Relaxed structures: La2Al2Se

In La2Al2Se, every Se atom was replaced by S or Te. Each began in the structure of La2Al2Se, and the atoms and the lattice relaxed within its symmetry.

La2Al2Se (R-3m), relaxed in LDA (GPAW):
{"group": "R-3m", "cell": {"a": 4.338, "c": 23.225}, "sites": [["Al", "6c", 0, 0, 0.1714], ["La", "6c", 0, 0, 0.4058], ["Se", "3a", 0, 0, 0]]}

La2Al2Se (R-3m), relaxed in mBEEF (VASP):
{"group": "R-3m", "cell": {"a": 4.367, "c": 24.33}, "sites": [["Al", "6c", 0, 0, 0.1739], ["La", "6c", 0, 0, 0.4085], ["Se", "3a", 0, 0, 0]]}

La2Al2Se (R-3m), relaxed in rSCAN (GPAW):
{"group": "R-3m", "cell": {"a": 4.384, "c": 24.239}, "sites": [["Al", "6c", 0, 0, 0.1724], ["La", "6c", 0, 0, 0.4075], ["Se", "3a", 0, 0, 0]]}

La2Al2Se (R-3m), relaxed in HSE06 (our DFT code):
{"group": "R-3m", "cell": {"a": 4.383, "c": 24.018}, "sites": [["Al", "6c", 0, 0, 0.1724], ["La", "6c", 0, 0, 0.407], ["Se", "3a", 0, 0, 0]]}

La2Al2S (R-3m), relaxed in PBEsol (our DFT code):
{"group": "R-3m", "cell": {"a": 4.329, "c": 22.779}, "sites": [["Al", "6c", 0, 0, 0.1717], ["La", "6c", 0, 0, 0.4023], ["S", "3a", 0, 0, 0]]}

La2Al2S (R-3m), relaxed in mBEEF (VASP):
{"group": "R-3m", "cell": {"a": 4.329, "c": 23.676}, "sites": [["Al", "6c", 0, 0, 0.174], ["La", "6c", 0, 0, 0.4051], ["S", "3a", 0, 0, 0]]}

La2Al2S (R-3m), relaxed in HSE06 (our DFT code):
{"group": "R-3m", "cell": {"a": 4.342, "c": 23.372}, "sites": [["Al", "6c", 0, 0, 0.1726], ["La", "6c", 0, 0, 0.4036], ["S", "3a", 0, 0, 0]]}

La2Al2Te (R-3m), relaxed in PBEsol (our DFT code):
{"group": "R-3m", "cell": {"a": 4.431, "c": 24.551}, "sites": [["Al", "6c", 0, 0, 0.1707], ["La", "6c", 0, 0, 0.4116], ["Te", "3a", 0, 0, 0]]}

La2Al2Te (R-3m), relaxed in LDA (GPAW):
{"group": "R-3m", "cell": {"a": 4.397, "c": 24.359}, "sites": [["Al", "6c", 0, 0, 0.1709], ["La", "6c", 0, 0, 0.4114], ["Te", "3a", 0, 0, 0]]}

La2Al2Te (R-3m), relaxed in mBEEF (VASP):
{"group": "R-3m", "cell": {"a": 4.434, "c": 25.334}, "sites": [["Al", "6c", 0, 0, 0.1732], ["La", "6c", 0, 0, 0.4131], ["Te", "3a", 0, 0, 0]]}

La2Al2Te (R-3m), relaxed in rSCAN (GPAW):
{"group": "R-3m", "cell": {"a": 4.451, "c": 25.393}, "sites": [["Al", "6c", 0, 0, 0.1718], ["La", "6c", 0, 0, 0.4129], ["Te", "3a", 0, 0, 0]]}

La2Al2Te (R-3m), relaxed in HSE06 (our DFT code):
{"group": "R-3m", "cell": {"a": 4.449, "c": 25.155}, "sites": [["Al", "6c", 0, 0, 0.172], ["La", "6c", 0, 0, 0.4123], ["Te", "3a", 0, 0, 0]]}

La2Al2S (R-3m), held on the lattice of La2Al2Se, relaxed in r2SCAN (our DFT code):
{"group": "R-3m", "cell": {"a": 4.388, "c": 24.276}, "sites": [["Al", "6c", 0, 0, 0.1733], ["La", "6c", 0, 0, 0.4048], ["S", "3a", 0, 0, 0]]}

La2Al2S (R-3m), held on the lattice of La2Al2Se, relaxed in PBEsol (our DFT code):
{"group": "R-3m", "cell": {"a": 4.369, "c": 23.411}, "sites": [["Al", "6c", 0, 0, 0.1721], ["La", "6c", 0, 0, 0.4027], ["S", "3a", 0, 0, 0]]}

La2Al2S (R-3m), held on the lattice of La2Al2Se, relaxed in mBEEF (VASP):
{"group": "R-3m", "cell": {"a": 4.367, "c": 24.332}, "sites": [["Al", "6c", 0, 0, 0.1747], ["La", "6c", 0, 0, 0.406], ["S", "3a", 0, 0, 0]]}

La2Al2S (R-3m), held on the lattice of La2Al2Se, relaxed in rSCAN (GPAW):
{"group": "R-3m", "cell": {"a": 4.384, "c": 24.239}, "sites": [["Al", "6c", 0, 0, 0.173], ["La", "6c", 0, 0, 0.4046], ["S", "3a", 0, 0, 0]]}

La2Al2S (R-3m), held on the lattice of La2Al2Se, relaxed in HSE06 (our DFT code):
{"group": "R-3m", "cell": {"a": 4.382, "c": 24.018}, "sites": [["Al", "6c", 0, 0, 0.1731], ["La", "6c", 0, 0, 0.4043], ["S", "3a", 0, 0, 0]]}
